Relaxed structures from a DFT study of interstitial H in amorphous In-Ga-Zn oxide (In:Ga:Zn = 2:1:3)

They can include metastable forms and reference structures, such as a clean host or a free molecule. Learned potentials proposed many of the starting structures, and made any amorphous part.

A periodic cell (Ga12HIn24O90Zn36, charge +1), relaxed in r2SCAN:
163
Lattice="12.6289 0 0 0 12.6289 0 0 0 12.6289" pbc="T T T"
O 4.622 1.031 0.047
O 8.323 2.68 0.096
Zn 4.276 5.508 0.425
O 10.26 4.903 0.494
Zn 11.807 11.946 0.517
O 5.584 4.13 0.638
O 0.205 6.967 0.684
O 0.588 3.723 0.815
O 7.543 7.275 0.8
O 8.709 10.366 0.799
O 0.688 0.548 0.884
Zn 11.848 8.683 0.992
In 6.671 11.291 1.093
Zn 9.033 1.348 1.213
Zn 8.815 5.878 1.529
Zn 1.403 2.236 1.768
In 1.39 5.62 1.816
O 1.925 10.199 1.758
Zn 4.508 1.059 1.929
In 11.386 3.701 1.878
O 4.859 6.139 2.218
In 5.946 7.867 2.225
Zn 1.616 12.044 2.155
O 6.152 2.14 2.297
O 10.978 11.813 2.29
O 8.136 12.6 2.309
Ga 6.096 4.063 2.417
Ga 9.302 11.125 2.423
O 6.736 9.775 2.621
O 2.818 1.289 2.74
O 9.993 2.322 2.714
O 5.428 12.089 2.679
O 7.791 4.703 2.859
O 11.706 8.749 2.924
O 9.559 6.889 2.963
O 2.508 4.265 3.075
O 12.341 5.139 3.105
Ga 2.432 9.005 3.098
O 0.041 2.462 3.17
O 2.145 7.146 3.196
O 4.26 8.987 3.162
H 12.54 9.068 3.325
Zn 11.387 6.738 3.378
In 11.509 0.804 3.478
Ga 5.018 10.593 3.706
O 0.706 12.332 3.812
In 6.706 0.793 3.854
Zn 3.714 2.768 4.013
Zn 8.909 3.396 3.974
O 5.083 4.111 4.012
In 3.741 5.857 4.023
O 9.176 10.293 4.031
O 6.626 7.601 4.195
Ga 7.641 9.226 4.336
In 0.913 3.916 4.518
In 8.275 6.25 4.508
O 3.449 11.269 4.493
O 1.322 9.364 4.558
In 2.454 0.471 4.773
Zn 10.597 8.731 4.758
O 4.74 1.238 5.046
O 7.499 2.473 5.055
Zn 0.222 10.997 5.102
O 6.133 10.102 5.192
O 9.65 4.703 5.279
O 11.838 7.028 5.281
O 10.966 0.4 5.436
O 2.237 2.458 5.41
O 8.869 8.136 5.418
O 7.819 12.425 5.445
O 2.026 5.524 5.59
In 1.268 7.518 5.605
Zn 6.034 3.777 5.674
Zn 9.823 11.385 5.706
Zn 5.18 8.323 5.827
O 4.612 6.315 5.937
O 11.412 10.076 5.886
O 12.12 3.387 5.967
O 7.164 5.274 6.001
Zn 11.353 5.262 6.067
Ga 8.029 1.345 6.448
In 2.916 10.599 6.403
O 1.378 12.043 6.432
O 3.358 8.625 6.5
Ga 11.326 1.832 6.585
Zn 8.692 4.579 7.012
In 6.794 11.133 6.966
O 9.581 1.991 7.149
Zn 6.337 6.534 7.149
In 4.671 1.256 7.164
Zn 1.509 2.482 7.243
O 8.869 10.515 7.176
O 4.956 3.464 7.309
In 3.441 5.163 7.275
Zn 8.721 8.465 7.34
O 4.674 11.567 7.332
O 6.626 8.491 7.381
Zn 11.942 9.163 7.549
O 0.871 7.945 7.636
O 6.732 0.85 7.716
O 8.723 6.466 7.929
O 12.511 1.583 8.032
O 11.61 5.502 7.976
O 2.896 1.367 8.231
O 1.86 4.136 8.242
Zn 2.744 8.495 8.457
O 8.088 3.732 8.586
O 2.33 10.648 8.601
In 0.703 12.165 8.551
O 10.486 8.358 8.685
Ga 10.361 6.525 8.796
O 5.828 5.924 8.884
In 0.794 6.055 8.9
O 2.889 6.581 8.902
O 11.961 10.618 8.861
Zn 9.049 2.17 9.024
Zn 9.216 10.938 9.01
O 7.064 10.877 9.097
Ga 4.087 11.021 9.059
In 6.096 3.815 9.28
Zn 6.407 8.983 9.286
Zn 3.014 2.822 9.54
Zn 7.742 6.25 9.607
O 4.479 9.273 9.57
O 9.229 0.284 9.696
Zn 12.49 2.992 9.713
In 6.825 0.132 9.945
O 4.713 12.338 10.121
Zn 4.264 6.016 10.154
O 10.576 2.656 10.335
O 4.244 4.047 10.288
O 6.587 2.112 10.371
O 12.453 0.185 10.462
O 9.91 5.827 10.458
O 0.131 7.508 10.469
In 11.542 9.323 10.49
O 0.126 4.805 10.567
O 7.394 7.96 10.621
Ga 10.761 0.816 10.691
O 1.531 2.414 10.761
O 9.597 10.239 10.772
O 7.325 4.898 11.009
In 9.183 4.006 11.394
Zn 1.304 0.735 11.647
Zn 4.46 8.894 11.557
Zn 1.529 4.057 11.75
In 11.527 6.166 11.781
O 4.821 6.973 11.773
Zn 1.598 7.228 11.825
O 2.545 8.827 11.789
O 2.455 11.778 11.843
Zn 8.987 11.7 11.89
Ga 4.28 12.054 11.883
Zn 6.638 6.393 11.955
In 8.661 8.688 12.098
O 7.22 12.479 12.054
O 10.611 8.088 12.228
In 6.29 2.336 12.417
O 12.475 10.206 12.401
O 10.325 0.402 12.452
O 2.444 5.581 12.541
Ga 1.727 10.231 12.521
O 5.069 10.497 12.55

A periodic cell (Ga12HIn24O90Zn36, charge +1), relaxed in r2SCAN:
163
Lattice="12.6289 0 0 0 12.6289 0 0 0 12.6289" pbc="T T T"
O 4.634 1.035 0.038
O 8.35 2.686 0.102
O 10.283 4.894 0.505
Zn 4.225 5.532 0.483
Zn 11.817 11.924 0.504
O 5.723 4.264 0.585
O 0.214 6.972 0.691
O 0.593 3.717 0.823
O 7.539 7.215 0.797
O 8.705 10.345 0.795
O 0.687 0.541 0.88
Zn 11.844 8.684 0.997
In 6.679 11.287 1.084
Zn 9.059 1.337 1.201
Zn 8.867 5.884 1.543
Zn 1.405 2.224 1.767
In 1.384 5.619 1.829
O 1.93 10.184 1.76
Zn 4.502 1.046 1.918
In 11.396 3.69 1.891
Zn 1.616 12.027 2.138
O 6.135 2.18 2.247
O 4.876 6.128 2.244
In 5.959 7.871 2.222
O 10.978 11.799 2.276
O 8.143 12.603 2.299
Ga 6.119 4.106 2.418
Ga 9.299 11.113 2.416
O 6.742 9.781 2.623
O 2.824 1.292 2.736
O 10.003 2.31 2.719
O 5.441 12.099 2.673
O 7.823 4.71 2.864
O 11.725 8.75 2.932
O 9.587 6.91 2.973
O 2.519 4.268 3.079
O 12.346 5.13 3.119
Ga 2.443 9 3.104
O 0.052 2.451 3.178
O 2.156 7.142 3.2
O 4.272 8.988 3.153
H 12.558 9.078 3.326
Zn 11.413 6.74 3.397
In 11.521 0.786 3.462
Ga 5.035 10.595 3.701
In 6.716 0.817 3.83
O 0.718 12.313 3.797
Zn 3.729 2.766 4.011
Zn 8.934 3.4 3.983
O 5.096 4.111 4.005
In 3.744 5.854 4.048
O 9.181 10.289 4.03
O 6.647 7.605 4.185
Ga 7.649 9.227 4.348
In 0.928 3.908 4.527
In 8.293 6.259 4.505
O 3.467 11.268 4.491
O 1.348 9.364 4.576
In 2.457 0.462 4.76
Zn 10.601 8.73 4.757
O 4.761 1.244 5.027
O 7.508 2.483 5.041
Zn 0.221 10.998 5.107
O 6.141 10.104 5.194
O 9.664 4.711 5.286
O 11.857 7.022 5.297
O 11.017 0.366 5.425
O 2.252 2.445 5.41
O 8.88 8.134 5.435
O 7.829 12.444 5.426
O 2.041 5.519 5.603
In 1.284 7.516 5.622
Zn 6.041 3.784 5.676
Zn 9.833 11.387 5.708
O 4.62 6.322 5.947
Zn 5.189 8.329 5.855
O 11.419 10.064 5.889
O 12.13 3.379 5.968
O 7.167 5.287 5.98
Zn 11.367 5.256 6.082
Ga 8.03 1.362 6.444
In 2.917 10.591 6.397
O 1.386 12.04 6.426
O 3.361 8.618 6.517
Ga 11.357 1.807 6.572
Zn 8.686 4.601 7.008
In 6.801 11.169 6.951
In 4.672 1.258 7.147
O 9.617 1.917 7.138
Zn 1.533 2.479 7.248
Zn 6.362 6.531 7.157
O 8.87 10.522 7.17
O 4.95 3.464 7.295
In 3.462 5.174 7.306
O 4.669 11.564 7.327
O 6.631 8.488 7.376
Zn 8.725 8.465 7.356
Zn 11.94 9.141 7.55
O 6.726 0.842 7.697
O 0.878 7.933 7.651
O 12.534 1.572 8.029
O 11.594 5.494 7.993
O 8.677 6.446 7.979
O 2.913 1.367 8.234
O 1.866 4.136 8.249
O 8.039 3.62 8.469
Zn 2.755 8.488 8.476
In 0.703 12.148 8.546
O 2.328 10.647 8.603
O 10.476 8.338 8.675
Ga 10.33 6.505 8.813
O 5.799 5.904 8.868
In 0.79 6.051 8.906
O 2.891 6.577 8.941
O 11.961 10.601 8.856
Zn 9.079 2.151 9.001
Zn 9.215 10.937 9.008
O 7.068 10.906 9.08
Ga 4.085 11.024 9.056
In 6.107 3.8 9.265
Zn 6.405 9.028 9.265
Zn 3.033 2.812 9.553
O 4.477 9.277 9.576
O 9.238 0.276 9.7
Zn 12.51 2.986 9.699
Zn 7.658 6.338 9.671
In 6.827 0.142 9.947
O 4.715 12.338 10.12
Zn 4.282 6.006 10.184
O 10.593 2.643 10.317
O 4.262 4.032 10.301
O 6.585 2.111 10.387
O 12.463 0.168 10.46
O 9.927 5.82 10.486
O 0.135 7.511 10.48
In 11.534 9.316 10.491
O 0.131 4.799 10.573
O 7.387 8.034 10.588
Ga 10.772 0.801 10.686
O 1.539 2.401 10.763
O 9.603 10.231 10.766
O 7.374 4.851 10.932
In 9.228 3.99 11.391
Zn 1.313 0.718 11.643
Zn 4.525 8.844 11.561
Zn 1.522 4.042 11.754
In 11.539 6.17 11.793
O 4.896 6.921 11.804
Zn 1.603 7.229 11.823
O 2.603 8.797 11.821
Zn 8.992 11.681 11.886
O 2.467 11.766 11.86
Ga 4.293 12.046 11.881
In 8.633 8.65 12.092
O 7.235 12.485 12.056
Zn 6.608 6.044 12.178
O 10.599 8.083 12.245
O 10.334 0.387 12.447
In 6.316 2.334 12.435
O 12.499 10.187 12.396
O 2.432 5.571 12.545
Ga 1.756 10.202 12.52
O 5.088 10.488 12.541

A periodic cell (Ga12HIn24O90Zn36, charge +1), relaxed in r2SCAN:
163
Lattice="12.6289 0 0 0 12.6289 0 0 0 12.6289" pbc="T T T"
O 4.654 1.022 0.043
O 8.367 2.705 0.154
O 10.306 4.903 0.531
Zn 4.238 5.531 0.478
Zn 11.822 11.918 0.497
O 5.757 4.257 0.572
O 0.233 6.983 0.699
O 0.596 3.724 0.839
O 7.537 7.18 0.762
O 8.708 10.343 0.791
O 0.684 0.544 0.889
Zn 11.848 8.687 1.012
In 6.689 11.287 1.097
Zn 9.075 1.327 1.221
Zn 8.876 5.896 1.544
Zn 1.418 2.227 1.768
In 1.388 5.628 1.843
O 1.936 10.169 1.775
Zn 4.533 1.04 1.931
In 11.406 3.691 1.917
Zn 1.625 12.018 2.125
O 4.861 6.151 2.226
In 5.968 7.872 2.217
O 6.171 2.163 2.252
O 10.991 11.781 2.27
O 8.161 12.596 2.316
Ga 6.152 4.075 2.409
Ga 9.31 11.102 2.419
O 6.755 9.773 2.623
O 2.844 1.3 2.728
O 10.018 2.304 2.736
O 5.469 12.1 2.695
O 7.841 4.712 2.857
O 11.729 8.755 2.948
O 9.588 6.935 2.967
O 2.518 4.276 3.089
O 12.348 5.139 3.135
Ga 2.452 9.014 3.143
O 0.069 2.449 3.184
O 2.148 7.153 3.235
O 4.283 8.987 3.181
H 12.558 9.096 3.337
In 11.542 0.776 3.446
Zn 11.406 6.746 3.424
Ga 5.046 10.598 3.716
O 0.737 12.302 3.786
In 6.756 0.816 3.872
Zn 3.732 2.766 4.008
Zn 8.938 3.395 3.989
O 5.101 4.112 3.974
In 3.75 5.857 4.037
O 9.178 10.307 4.048
O 6.644 7.616 4.189
Ga 7.655 9.233 4.362
In 0.926 3.901 4.541
In 8.296 6.268 4.491
O 3.47 11.261 4.489
O 1.361 9.383 4.621
In 2.466 0.454 4.747
Zn 10.597 8.759 4.772
O 4.76 1.24 5.021
O 7.502 2.52 5.056
Zn 0.185 11.04 5.133
O 6.164 10.125 5.208
O 9.67 4.717 5.275
O 11.848 7.021 5.319
O 11.095 0.327 5.41
O 2.257 2.436 5.413
O 8.885 8.129 5.442
O 7.854 12.541 5.502
O 2.018 5.505 5.615
In 1.276 7.508 5.624
Zn 6.018 3.796 5.668
Zn 9.8 11.45 5.734
Zn 5.201 8.339 5.848
O 7.146 5.306 5.94
O 4.597 6.309 5.942
O 11.407 10.076 5.914
O 12.119 3.357 5.973
Zn 11.368 5.242 6.096
In 2.886 10.566 6.385
O 1.39 12.049 6.431
O 3.38 8.607 6.529
Ga 7.964 1.518 6.578
Ga 11.379 1.765 6.576
Zn 8.653 4.617 6.974
In 6.806 11.234 6.952
In 4.624 1.23 7.134
Zn 6.318 6.51 7.135
O 9.678 1.715 7.209
Zn 1.535 2.459 7.248
O 8.856 10.52 7.171
O 4.893 3.448 7.261
In 3.43 5.146 7.289
O 4.64 11.537 7.315
O 6.648 8.436 7.38
Zn 8.726 8.461 7.361
Zn 11.935 9.128 7.555
O 6.641 0.781 7.725
O 0.882 7.922 7.66
O 12.55 1.562 8.048
O 11.6 5.472 8.008
O 8.686 6.336 8.005
O 7.845 3.275 8.054
O 2.89 1.338 8.254
O 1.848 4.11 8.268
Zn 2.772 8.467 8.477
O 2.315 10.634 8.613
In 0.707 12.137 8.557
O 10.445 8.312 8.654
O 5.808 5.841 8.846
Ga 10.333 6.479 8.831
In 0.793 6.044 8.913
O 2.899 6.548 8.941
O 11.959 10.585 8.867
Zn 9.09 2.157 9.015
Zn 9.212 10.934 9.008
Ga 4.074 11.017 9.049
O 7.063 10.898 9.082
In 6.108 3.74 9.206
Zn 6.4 9.038 9.243
Zn 3.021 2.787 9.563
O 4.473 9.268 9.573
O 9.223 0.249 9.747
Zn 12.522 2.988 9.678
Zn 7.615 6.362 9.659
In 6.818 0.13 9.951
O 4.707 12.326 10.127
Zn 4.29 5.947 10.17
O 10.563 2.645 10.301
O 4.295 3.972 10.293
O 6.712 2.121 10.383
O 12.458 0.158 10.473
O 9.951 5.807 10.513
O 0.141 7.51 10.485
In 11.535 9.313 10.503
O 0.131 4.789 10.582
O 7.393 8.046 10.566
Ga 10.769 0.794 10.69
O 1.532 2.392 10.779
O 7.416 4.8 10.843
O 9.602 10.217 10.769
In 9.26 3.991 11.448
Zn 4.553 8.811 11.551
Zn 1.314 0.705 11.652
Zn 1.516 4.033 11.767
In 11.559 6.175 11.809
O 4.93 6.877 11.767
Zn 1.619 7.222 11.824
O 2.632 8.78 11.842
Zn 8.989 11.685 11.877
O 2.475 11.757 11.894
Ga 4.303 12.026 11.891
In 8.633 8.642 12.087
O 7.232 12.503 12.075
Zn 6.629 5.954 12.159
O 10.604 8.083 12.256
In 6.351 2.297 12.432
O 12.514 10.178 12.401
O 10.338 0.39 12.456
Ga 1.772 10.18 12.535
O 5.111 10.468 12.54
O 2.439 5.561 12.55

A periodic cell (Ga12HIn24O90Zn36, charge +1), relaxed in HSE06:
163
Lattice="12.6289 0 0 0 12.6289 0 0 0 12.6289" pbc="T T T"
O 4.662 1.011 0.062
O 8.305 2.648 0.077
Zn 4.293 5.519 0.443
O 10.271 4.875 0.498
Zn 11.811 11.93 0.532
O 5.56 4.098 0.669
O 0.198 6.92 0.683
O 0.597 3.691 0.828
O 7.556 7.272 0.806
O 8.716 10.344 0.813
O 0.707 0.513 0.879
Zn 11.864 8.651 0.985
In 6.677 11.273 1.105
Zn 9.028 1.345 1.221
Zn 8.818 5.865 1.541
Zn 1.404 2.194 1.781
In 1.397 5.586 1.817
O 1.946 10.176 1.756
Zn 4.536 1.042 1.941
In 11.404 3.682 1.88
O 4.886 6.144 2.232
Zn 1.63 12.017 2.163
O 6.156 2.129 2.345
In 5.975 7.858 2.251
O 10.969 11.818 2.298
O 8.132 12.588 2.309
Ga 6.101 4.043 2.433
Ga 9.298 11.122 2.43
O 6.75 9.762 2.63
O 2.837 1.261 2.746
O 10.009 2.324 2.707
O 5.448 12.069 2.699
O 7.79 4.694 2.866
O 11.726 8.714 2.921
O 9.576 6.852 2.978
O 2.51 4.248 3.089
O 12.357 5.106 3.102
O 2.183 7.112 3.145
Ga 2.453 8.964 3.077
O 0.042 2.434 3.174
O 4.277 8.981 3.174
H 12.564 9.009 3.326
Zn 11.407 6.708 3.378
In 11.519 0.785 3.486
Ga 5.024 10.583 3.723
O 0.713 12.31 3.814
In 6.71 0.782 3.872
Zn 3.721 2.749 4.026
Zn 8.916 3.396 3.978
O 5.075 4.107 4.017
In 3.744 5.842 4.013
O 9.184 10.292 4.036
O 6.658 7.601 4.204
Ga 7.654 9.227 4.347
In 0.922 3.889 4.515
In 8.293 6.249 4.517
O 1.323 9.298 4.519
O 3.462 11.265 4.52
In 2.45 0.451 4.769
Zn 10.619 8.718 4.756
O 4.751 1.228 5.058
O 7.515 2.464 5.066
Zn 0.275 10.941 5.093
O 6.149 10.1 5.204
O 9.652 4.701 5.289
O 11.853 7.008 5.276
O 10.967 0.397 5.429
O 2.231 2.427 5.402
O 8.889 8.133 5.414
O 7.809 12.427 5.454
O 2.025 5.522 5.577
In 1.264 7.502 5.618
Zn 6.05 3.779 5.665
Zn 9.855 11.359 5.718
Zn 5.189 8.327 5.843
O 12.123 3.373 5.95
O 4.596 6.318 5.932
O 11.441 10.056 5.89
O 7.169 5.284 5.991
Zn 11.362 5.246 6.075
In 2.969 10.628 6.441
O 1.395 12.014 6.432
Ga 8.042 1.341 6.454
O 3.371 8.656 6.51
Ga 11.344 1.818 6.58
Zn 8.683 4.59 7.018
In 6.813 11.144 6.968
In 4.706 1.267 7.158
O 9.603 1.953 7.157
Zn 6.322 6.509 7.157
O 8.874 10.509 7.184
Zn 1.543 2.453 7.251
O 4.966 3.478 7.3
In 3.434 5.151 7.252
Zn 8.721 8.446 7.332
O 6.634 8.461 7.388
O 4.708 11.566 7.356
O 0.892 7.924 7.636
Zn 11.956 9.144 7.564
O 6.745 0.854 7.72
O 8.751 6.452 7.941
O 12.538 1.552 8.01
O 11.638 5.51 7.978
O 2.953 1.372 8.221
O 1.88 4.125 8.229
Zn 2.768 8.476 8.445
In 0.697 12.135 8.543
O 8.082 3.702 8.572
O 2.354 10.675 8.611
O 10.503 8.341 8.697
Ga 10.384 6.513 8.805
O 5.866 5.906 8.902
In 0.813 6.035 8.907
O 2.903 6.555 8.89
O 12.004 10.582 8.889
Zn 9.071 2.16 9.022
Zn 9.199 10.928 9.028
O 7.068 10.88 9.091
Ga 4.107 11.018 9.076
In 6.111 3.801 9.272
Zn 6.415 8.975 9.286
Zn 3.031 2.815 9.543
Zn 7.769 6.23 9.616
O 4.489 9.271 9.581
O 9.232 0.27 9.708
Zn 12.505 2.958 9.743
In 6.829 0.12 9.964
Zn 4.285 5.991 10.142
O 4.733 12.319 10.147
O 4.277 4.027 10.286
O 12.457 0.205 10.435
O 6.577 2.096 10.367
O 10.575 2.64 10.35
O 9.935 5.791 10.457
O 0.133 7.481 10.473
In 11.546 9.293 10.496
O 0.143 4.789 10.57
O 7.421 7.958 10.628
Ga 10.758 0.799 10.698
O 1.556 2.4 10.77
O 9.614 10.215 10.781
O 7.351 4.891 11.033
In 9.191 3.991 11.42
Zn 1.311 0.706 11.637
Zn 4.449 8.882 11.566
Zn 1.529 4.042 11.765
In 11.532 6.143 11.777
O 4.828 6.956 11.766
Zn 1.596 7.207 11.843
O 2.539 8.808 11.801
Zn 6.656 6.42 11.939
Zn 8.996 11.673 11.903
O 2.477 11.761 11.854
Ga 4.301 12.037 11.903
O 7.223 12.415 12.046
In 8.679 8.678 12.11
O 10.617 8.063 12.224
In 6.271 2.364 12.391
O 12.486 10.187 12.406
O 10.331 0.376 12.451
Ga 1.736 10.22 12.524
O 2.453 5.561 12.561
O 5.074 10.48 12.574

A periodic cell (Ga12HIn24O90Zn36, charge +1), relaxed in r2SCAN:
163
Lattice="12.6289 0 0 0 12.6289 0 0 0 12.6289" pbc="T T T"
O 4.758 0.799 0.208
O 5.719 4.261 0.549
O 10.262 4.871 0.507
Zn 4.203 5.547 0.476
Zn 11.783 11.86 0.525
O 0.204 6.934 0.712
O 8.676 10.416 0.724
O 0.561 3.68 0.772
O 7.584 7.213 0.781
O 0.61 0.489 0.932
Zn 9.11 1.352 1.14
Zn 11.776 8.657 1.097
In 6.659 11.36 1.077
Zn 8.933 5.952 1.586
Zn 1.399 2.199 1.718
In 1.41 5.522 1.777
O 1.908 10.149 1.792
In 11.426 3.693 1.911
Zn 4.457 1.033 2.056
Zn 1.696 12.035 2.122
O 6.108 2.213 2.228
O 4.929 6.151 2.196
In 5.969 7.937 2.18
O 8.129 0.021 2.251
O 10.905 11.759 2.271
Ga 6.118 4.158 2.402
Ga 9.216 11.094 2.399
O 6.809 9.805 2.58
O 10.02 2.313 2.663
O 5.465 12.105 2.746
O 2.732 1.192 2.782
O 7.849 4.713 2.833
O 11.793 8.834 2.99
Ga 2.455 8.904 3.05
O 2.551 4.189 3.08
O 12.396 5.119 3.121
O 9.718 6.868 3.055
O 2.222 7.075 3.065
O 0.102 2.387 3.217
O 4.282 9.063 3.153
In 11.502 0.745 3.433
Zn 11.624 6.845 3.372
O 0.587 12.092 3.734
In 6.771 0.856 3.824
Ga 4.926 10.681 3.795
Zn 8.994 3.425 3.959
O 5.1 4.152 3.988
In 3.789 5.878 4.008
O 9.126 10.313 4.037
Zn 3.744 2.736 4.096
O 6.719 7.575 4.078
Zn 12.595 10.296 4.136
Ga 7.598 9.225 4.325
In 0.982 3.898 4.548
In 8.311 6.247 4.513
Zn 10.478 8.684 4.598
O 3.436 11.485 4.59
O 1.604 9.312 4.674
In 2.062 0.482 4.799
O 4.991 1.448 5.025
O 7.618 2.49 5.018
O 6.089 10.083 5.204
O 9.634 4.708 5.328
O 11.913 6.962 5.342
O 10.935 0.453 5.401
O 2.286 2.426 5.529
O 2.129 5.555 5.542
O 8.834 8.138 5.46
O 7.779 12.446 5.461
Zn 6.072 3.707 5.617
In 1.295 7.502 5.698
O 11.46 9.993 5.724
Zn 9.965 11.347 5.715
O 12.078 3.435 5.855
O 4.646 6.488 5.904
O 7.142 5.261 5.981
Zn 5.115 8.465 6.017
Zn 11.358 5.252 6.056
In 2.692 10.622 6.344
Ga 8.073 1.36 6.44
Ga 11.38 1.871 6.523
O 1.366 12.221 6.583
O 3.34 8.733 6.689
Zn 8.633 4.539 7.028
In 6.817 11.16 6.952
In 4.689 1.263 7.075
O 9.636 2.01 7.134
Zn 6.412 6.596 7.094
O 8.924 10.552 7.177
O 4.957 3.53 7.254
In 3.534 5.288 7.254
O 4.672 11.61 7.324
O 6.668 8.548 7.425
Zn 8.774 8.492 7.369
Zn 1.745 2.511 7.53
Zn 11.891 9.206 7.454
O 0.814 7.951 7.693
O 6.765 0.946 7.76
O 12.514 1.813 8.035
O 8.674 6.398 7.988
O 11.584 5.285 8.089
O 1.912 4.327 8.198
O 3.119 1.421 8.409
O 8.008 3.584 8.554
O 10.515 8.271 8.627
Zn 2.694 8.61 8.575
In 0.627 12.169 8.562
O 2.264 10.67 8.653
O 5.773 5.94 8.806
Ga 10.328 6.45 8.805
O 11.852 10.63 8.843
In 0.845 6.119 8.926
O 2.922 6.706 8.95
Zn 9.084 2.111 8.982
Zn 9.293 11.019 8.995
Ga 4.036 11.08 9.011
O 7.084 11.005 9.08
Zn 12.039 3.517 9.174
In 6.045 3.852 9.174
Zn 6.423 9.139 9.305
H 3.209 4.156 9.474
O 4.497 9.376 9.629
O 9.319 0.314 9.733
Zn 7.616 6.388 9.659
In 6.725 0.232 9.925
O 3.996 4.165 10.073
Zn 4.333 6.214 10.149
Zn 3.783 1.936 10.194
O 4.6 12.36 10.192
O 10.545 2.739 10.28
O 12.563 0.311 10.431
O 5.864 2.13 10.411
O 0.202 4.731 10.548
O 9.959 5.806 10.495
O 0.126 7.477 10.501
In 11.509 9.275 10.487
O 7.397 8.073 10.567
Ga 10.866 0.928 10.69
O 9.602 10.225 10.741
O 7.307 4.861 10.876
In 9.176 4.035 11.387
O 2.403 2.196 11.469
Zn 1.563 3.869 11.644
Zn 4.523 8.836 11.572
Zn 1.335 0.678 11.738
In 11.553 6.136 11.827
O 4.938 6.925 11.82
O 2.598 8.741 11.843
Zn 9.004 11.741 11.799
Zn 1.601 7.17 11.856
O 2.443 11.672 11.968
Ga 4.251 11.914 11.955
O 7.242 12.549 11.972
In 8.632 8.678 12.09
Zn 6.631 5.993 12.241
O 10.59 8.063 12.263
O 10.384 0.415 12.412
O 12.46 10.144 12.387
In 6.277 2.252 12.533
O 2.429 5.502 12.497
O 8.313 2.587 12.563
Ga 1.699 10.11 12.562
O 5.145 10.415 12.567

A periodic cell (Ga12HIn24O90Zn36, charge +1), relaxed in HSE06:
163
Lattice="12.6289 0 0 0 12.6289 0 0 0 12.6289" pbc="T T T"
O 4.758 0.82 0.199
O 10.261 4.864 0.507
Zn 4.205 5.576 0.492
Zn 11.782 11.872 0.529
O 5.712 4.265 0.562
O 0.182 6.911 0.712
O 8.683 10.417 0.726
O 0.557 3.67 0.781
O 7.584 7.218 0.783
O 0.633 0.47 0.919
Zn 9.109 1.354 1.146
Zn 11.786 8.655 1.088
In 6.665 11.347 1.081
Zn 8.923 5.947 1.593
Zn 1.389 2.176 1.72
In 1.397 5.511 1.778
O 1.911 10.144 1.802
In 11.429 3.686 1.904
Zn 4.461 1.016 2.05
Zn 1.691 12.028 2.14
O 8.111 0.022 2.248
O 6.098 2.216 2.238
O 4.94 6.164 2.214
In 5.99 7.931 2.211
O 10.883 11.803 2.264
Ga 6.108 4.157 2.411
Ga 9.21 11.11 2.402
O 6.838 9.791 2.569
O 10.021 2.331 2.662
O 5.473 12.094 2.75
O 2.74 1.186 2.795
O 7.829 4.724 2.843
O 2.244 7.067 3.03
O 11.785 8.828 2.987
Ga 2.474 8.893 3.045
O 2.531 4.192 3.083
O 12.388 5.106 3.109
O 9.702 6.863 3.059
O 0.09 2.372 3.207
O 4.296 9.077 3.151
Zn 11.607 6.83 3.362
In 11.494 0.748 3.451
O 0.577 12.088 3.746
In 6.754 0.863 3.829
Ga 4.916 10.692 3.808
Zn 8.977 3.44 3.962
O 5.074 4.147 3.983
In 3.77 5.864 3.999
O 9.133 10.335 4.039
Zn 3.728 2.722 4.104
O 6.715 7.599 4.111
Zn 12.62 10.273 4.15
Ga 7.607 9.249 4.327
In 0.969 3.884 4.533
In 8.308 6.267 4.522
Zn 10.485 8.694 4.592
O 3.425 11.488 4.6
O 1.623 9.276 4.67
In 2.047 0.47 4.808
O 4.982 1.44 5.033
O 7.601 2.498 5.018
O 6.098 10.105 5.198
O 9.618 4.725 5.329
O 11.905 6.955 5.324
O 10.945 0.455 5.409
O 8.841 8.155 5.447
O 2.256 2.41 5.514
O 2.106 5.556 5.523
O 7.741 12.47 5.467
Zn 6.065 3.735 5.609
In 1.268 7.486 5.681
O 11.476 9.982 5.734
Zn 9.993 11.335 5.734
O 12.061 3.433 5.822
O 4.616 6.475 5.9
O 7.135 5.286 5.972
Zn 5.138 8.457 5.985
Zn 11.349 5.247 6.057
Ga 8.053 1.377 6.442
In 2.728 10.638 6.364
Ga 11.375 1.882 6.525
O 1.379 12.209 6.6
O 3.385 8.77 6.69
In 6.816 11.178 6.945
Zn 8.614 4.566 7.029
In 4.707 1.274 7.075
O 9.627 2.001 7.121
Zn 6.38 6.582 7.111
O 4.953 3.551 7.249
In 3.504 5.278 7.227
O 8.912 10.563 7.179
O 4.688 11.62 7.332
O 6.67 8.531 7.42
Zn 8.768 8.484 7.359
Zn 1.743 2.503 7.531
Zn 11.907 9.187 7.469
O 0.835 7.923 7.672
O 6.761 0.959 7.773
O 12.506 1.839 8.027
O 8.693 6.398 7.996
O 11.596 5.298 8.088
O 1.91 4.331 8.186
O 3.147 1.436 8.392
O 7.986 3.571 8.53
Zn 2.724 8.596 8.549
O 10.518 8.269 8.63
In 0.646 12.13 8.569
O 2.294 10.673 8.654
O 5.81 5.932 8.837
Ga 10.342 6.453 8.812
In 0.854 6.117 8.928
O 2.929 6.692 8.933
O 11.916 10.589 8.866
Zn 9.093 2.12 8.969
Zn 9.23 11.02 9.012
Ga 4.062 11.073 9.014
O 7.068 11.017 9.068
Zn 12.036 3.528 9.181
In 6.048 3.849 9.168
Zn 6.431 9.129 9.299
H 3.221 4.16 9.449
O 4.512 9.374 9.64
O 9.316 0.318 9.728
Zn 7.641 6.38 9.674
In 6.709 0.235 9.934
O 3.999 4.16 10.052
Zn 4.341 6.204 10.135
Zn 3.779 1.955 10.185
O 4.606 12.355 10.195
O 10.534 2.736 10.282
O 12.565 0.317 10.399
O 5.871 2.138 10.416
O 0.209 4.741 10.548
O 9.976 5.784 10.491
O 0.122 7.473 10.498
In 11.505 9.27 10.491
O 7.422 8.08 10.57
Ga 10.865 0.922 10.673
O 9.609 10.223 10.741
O 7.334 4.856 10.896
O 2.385 2.197 11.445
In 9.184 4.026 11.407
Zn 4.508 8.842 11.584
Zn 1.343 0.662 11.719
Zn 1.561 3.874 11.658
In 11.548 6.137 11.819
O 4.933 6.923 11.811
Zn 9.003 11.742 11.8
Zn 1.587 7.17 11.871
O 2.591 8.735 11.877
O 2.461 11.664 11.965
Ga 4.265 11.924 11.958
O 7.229 12.517 11.961
In 8.638 8.683 12.097
Zn 6.626 6.002 12.237
O 10.588 8.065 12.25
O 10.388 0.415 12.393
O 12.467 10.145 12.393
In 6.266 2.275 12.535
O 2.426 5.503 12.522
O 8.298 2.575 12.559
Ga 1.704 10.118 12.572
O 5.145 10.426 12.579
